Relaxed structures from a DFT study of CH adsorbed on Al/Sc-terminated Al3Sc(111) precovered with 14.6 N per nm²

They can include metastable forms and reference structures, such as a clean host or a free molecule. Learned potentials proposed many of the starting structures, and made any amorphous part.

A slab (Al48CHN17Sc16), relaxed in rev-vdW-DF2 with the first 32 atoms held:
83
Lattice="11.5808 0 0 -5.7904 10.0292 0 0 0 22.5" pbc="T T F"
Sc 0 0 6
Al 2.895 0 6
Sc 5.79 0 6
Al 8.686 0 6
Al -1.448 2.507 6
Al 1.448 2.507 6
Al 4.343 2.507 6
Al 7.238 2.507 6
Sc -2.895 5.015 6
Al 0 5.015 6
Sc 2.895 5.015 6
Al 5.79 5.015 6
Al -4.343 7.522 6
Al -1.448 7.522 6
Al 1.448 7.522 6
Al 4.343 7.522 6
Al 1.448 0.836 8.364
Al 4.343 0.836 8.364
Al 7.238 0.836 8.364
Al 10.133 0.836 8.364
Sc 0 3.343 8.364
Al 2.895 3.343 8.364
Sc 5.79 3.343 8.364
Al 8.686 3.343 8.364
Al -1.448 5.85 8.364
Al 1.448 5.85 8.364
Al 4.343 5.85 8.364
Al 7.238 5.85 8.364
Sc -2.895 8.358 8.364
Al 0 8.358 8.364
Sc 2.895 8.358 8.364
Al 5.79 8.358 8.364
Al -1.444 9.231 10.519
Al 1.359 9.265 10.489
Al -4.472 9.09 10.558
Al -0.045 1.534 10.658
Sc 0.006 6.796 10.736
Al 4.448 9.018 10.729
Sc 2.817 1.608 10.846
Sc 8.686 1.624 10.793
Al 4.294 4.221 10.803
Al 7.187 4.265 10.766
Al 2.817 6.74 10.885
Al -2.944 6.821 11.005
Al 5.761 1.628 11.181
Al -1.543 4.33 11.17
Al 1.432 4.262 11.166
N 1.58 7.956 11.878
Sc 5.786 6.599 12.135
N -4.205 8.055 12.23
Al -2.831 9.241 12.729
N 8.754 1.027 12.796
N 4.459 8.26 12.763
N 2.518 1.045 12.906
N 5.687 1.088 12.993
Al 2.81 9.14 12.955
N -1.546 3.965 13.128
Sc -0.033 8.979 13.104
N 1.39 4.051 13.163
Al 10.079 2.141 13.421
Al -0.11 5.118 13.424
Al 1.326 2.265 13.56
Sc 6.025 9.508 13.612
Sc 8.219 4.626 13.795
Sc 3.218 4.708 13.819
Al 7.279 1.248 13.972
Al 4.101 1.263 13.957
N 5.728 5.652 14.116
N -0.094 1.399 14.209
N -0.109 6.78 14.272
N -1.81 9.201 14.285
N 1.635 9.292 14.422
N 4.04 2.997 14.625
N 7.329 2.988 14.624
Al 5.691 3.732 14.604
Al 4.451 7.249 14.631
Al -1.74 7.427 14.795
Al 1.5 7.479 14.83
N 2.898 6.409 14.904
N -3.003 6.213 15.069
Al 6.912 6.791 15.201
C 5.835 8.302 15.448
H 5.821 8.995 16.296

A slab (Al48CHN17Sc16), relaxed in rev-vdW-DF2 with the first 32 atoms held:
83
Lattice="11.5808 0 0 -5.7904 10.0292 0 0 0 22.5" pbc="T T F"
Sc 0 0 6
Al 2.895 0 6
Sc 5.79 0 6
Al 8.686 0 6
Al -1.448 2.507 6
Al 1.448 2.507 6
Al 4.343 2.507 6
Al 7.238 2.507 6
Sc -2.895 5.015 6
Al 0 5.015 6
Sc 2.895 5.015 6
Al 5.79 5.015 6
Al -4.343 7.522 6
Al -1.448 7.522 6
Al 1.448 7.522 6
Al 4.343 7.522 6
Al 1.448 0.836 8.364
Al 4.343 0.836 8.364
Al 7.238 0.836 8.364
Al 10.133 0.836 8.364
Sc 0 3.343 8.364
Al 2.895 3.343 8.364
Sc 5.79 3.343 8.364
Al 8.686 3.343 8.364
Al -1.448 5.85 8.364
Al 1.448 5.85 8.364
Al 4.343 5.85 8.364
Al 7.238 5.85 8.364
Sc -2.895 8.358 8.364
Al 0 8.358 8.364
Sc 2.895 8.358 8.364
Al 5.79 8.358 8.364
Al -4.479 9.066 10.54
Al -1.407 9.233 10.489
Al 1.435 9.257 10.537
Al -0.048 1.592 10.638
Al 7.296 4.164 10.682
Sc -0.013 6.797 10.692
Al 4.415 9.104 10.692
Sc 2.799 1.55 10.849
Al 2.773 6.73 10.824
Sc 8.716 1.632 10.89
Al -2.956 6.76 10.943
Al 4.373 4.076 10.952
Al 5.76 1.549 11.174
Al 1.49 4.242 11.164
Al -1.544 4.37 11.252
Sc 5.638 6.573 11.622
N 1.486 7.806 11.861
N -4.186 7.924 12.267
N 4.472 8.453 12.559
Al -2.802 9.181 12.595
N 5.324 4.782 12.739
Al 2.844 9.372 12.786
N 2.38 0.925 12.88
N 8.951 1.232 12.98
Sc 0.03 9.049 13.031
N 5.638 1.294 13.122
N 1.469 4.245 13.105
N -1.568 4.171 13.219
Sc 0.265 0.075 13.328
Al -0.053 5.192 13.494
Al -1.357 2.406 13.587
Sc 3.346 4.893 13.741
Al 1.777 2.526 13.818
Al 5.483 3.14 13.825
Sc 8.04 4.626 13.756
Al 3.95 1.047 13.99
Al 7.386 1.303 14.058
Al -4.338 7.523 14.196
N -1.797 9.158 14.2
N 0.155 1.81 14.3
Al 4.481 7.776 14.347
N 1.707 9.375 14.308
N 3.651 2.854 14.432
N 0.01 6.808 14.401
N 7.149 3.041 14.616
Al 1.652 7.554 14.704
N -3.106 6.372 14.751
N 3.17 6.635 14.787
Al -1.657 7.401 14.758
C 5.998 8.666 15.039
H 6.159 8.728 16.125

A slab (Al48CHN17Sc16), relaxed in rev-vdW-DF2 with the first 32 atoms held:
83
Lattice="11.5808 0 0 -5.7904 10.0292 0 0 0 22.5" pbc="T T F"
Sc 0 0 6
Al 2.895 0 6
Sc 5.79 0 6
Al 8.686 0 6
Al -1.448 2.507 6
Al 1.448 2.507 6
Al 4.343 2.507 6
Al 7.238 2.507 6
Sc -2.895 5.015 6
Al 0 5.015 6
Sc 2.895 5.015 6
Al 5.79 5.015 6
Al -4.343 7.522 6
Al -1.448 7.522 6
Al 1.448 7.522 6
Al 4.343 7.522 6
Al 1.448 0.836 8.364
Al 4.343 0.836 8.364
Al 7.238 0.836 8.364
Al 10.133 0.836 8.364
Sc 0 3.343 8.364
Al 2.895 3.343 8.364
Sc 5.79 3.343 8.364
Al 8.686 3.343 8.364
Al -1.448 5.85 8.364
Al 1.448 5.85 8.364
Al 4.343 5.85 8.364
Al 7.238 5.85 8.364
Sc -2.895 8.358 8.364
Al 0 8.358 8.364
Sc 2.895 8.358 8.364
Al 5.79 8.358 8.364
Al -1.231 9.149 10.546
Al -4.51 9.294 10.458
Sc 2.957 1.612 10.744
Al 5.853 1.571 10.666
Al 1.542 4.197 10.696
Al 3.031 6.637 10.721
Sc 5.943 6.787 10.732
Al 4.226 9.236 10.657
Al 7.306 4.312 10.82
Al -1.456 4.359 10.797
Al 1.483 9.148 10.847
Sc 8.648 1.758 11.032
Al -0.006 1.676 11.15
Al 4.477 4.251 11.173
Sc 0.206 6.741 11.817
N -4.255 7.96 11.852
Al -2.795 6.666 11.991
N -1.492 8.166 12.187
Al -3.002 9.25 12.634
N 3.203 1.056 12.708
N 1.35 8.513 12.83
N 0.042 1.235 13.002
N 4.485 4.172 13.104
Sc 5.761 9.14 13.074
Al 2.8 9.652 13.098
N 8.439 1.516 13.237
Sc 2.678 5.048 13.592
Sc -0.401 9.588 13.615
Al 4.005 2.459 13.739
Sc 8.919 4.195 13.688
N 0.368 5.713 13.785
Al 1.685 1.26 13.86
Al 5.895 5.092 13.898
N -2.775 6.336 13.953
Al 10.138 1.467 14.131
Al 6.929 2.229 14.084
N 2.08 3.066 14.332
N -3.98 9.357 14.257
N 5.384 1.428 14.369
Al 0.37 3.838 14.358
N 5.84 6.9 14.399
N 4.126 9.452 14.407
N 7.139 3.956 14.477
Al 1.33 7.38 14.534
Al -4.05 7.535 14.523
Al -1.109 6.664 14.595
N -1.225 3.175 14.777
N 2.891 6.574 14.913
Al 4.263 7.666 14.902
C -0.255 8.167 15.324
H -0.405 8.687 16.274

A slab (Al48N17Sc16), relaxed in rev-vdW-DF2 with the first 32 atoms held:
81
Lattice="11.5808 0 0 -5.7904 10.0292 0 0 0 22.5" pbc="T T F"
Sc 0 0 6
Al 2.895 0 6
Sc 5.79 0 6
Al 8.686 0 6
Al -1.448 2.507 6
Al 1.448 2.507 6
Al 4.343 2.507 6
Al 7.238 2.507 6
Sc -2.895 5.015 6
Al 0 5.015 6
Sc 2.895 5.015 6
Al 5.79 5.015 6
Al -4.343 7.522 6
Al -1.448 7.522 6
Al 1.448 7.522 6
Al 4.343 7.522 6
Al 1.448 0.836 8.364
Al 4.343 0.836 8.364
Al 7.238 0.836 8.364
Al 10.133 0.836 8.364
Sc 0 3.343 8.364
Al 2.895 3.343 8.364
Sc 5.79 3.343 8.364
Al 8.686 3.343 8.364
Al -1.448 5.85 8.364
Al 1.448 5.85 8.364
Al 4.343 5.85 8.364
Al 7.238 5.85 8.364
Sc -2.895 8.358 8.364
Al 0 8.358 8.364
Sc 2.895 8.358 8.364
Al 5.79 8.358 8.364
Al 1.31 9.298 10.457
Al 4.46 9.081 10.556
Al -1.57 9.222 10.626
Al 0.043 1.579 10.659
Al 7.317 4.129 10.688
Al 4.289 4.225 10.743
Al -2.828 6.637 10.713
Sc 0.06 6.819 10.674
Sc 8.769 1.579 10.818
Al -4.379 9.096 10.777
Sc 2.852 1.698 10.901
Al 5.797 1.653 11.134
Al -1.384 4.283 11.114
Al 2.9 6.881 11.064
Al 1.52 4.355 11.232
Sc 5.864 6.609 11.557
N 1.447 7.98 11.868
N 4.223 8.06 12.334
N -4.506 8.614 12.732
N 9.033 0.961 12.83
Al 2.718 9.124 12.783
N 5.832 1.216 12.98
N 2.686 1.448 13.034
Al -2.98 9.617 13.015
N -1.433 4.208 13.065
Sc -0.06 9.097 13.096
N 1.468 4.199 13.234
Sc 5.399 9.968 13.229
Al 1.204 2.41 13.508
Sc 8.344 5.058 13.489
Al 0.004 5.287 13.489
N 5.941 5.738 13.633
Al 9.749 2.522 13.768
Sc 3.398 4.668 13.801
Al 7.44 1.238 13.896
Al 4.294 1.503 14.021
N -0.255 1.675 14.246
Al 4.561 7.231 14.182
Al 6.969 7.422 14.242
N 7.811 3.072 14.332
Al 6.098 3.85 14.366
N -0.052 6.909 14.41
N -1.723 9.448 14.374
N 1.703 9.353 14.359
N 4.484 3.185 14.729
N 3.038 6.467 14.726
N -3.096 6.63 14.79
Al 1.626 7.552 14.794
Al -1.666 7.66 14.853
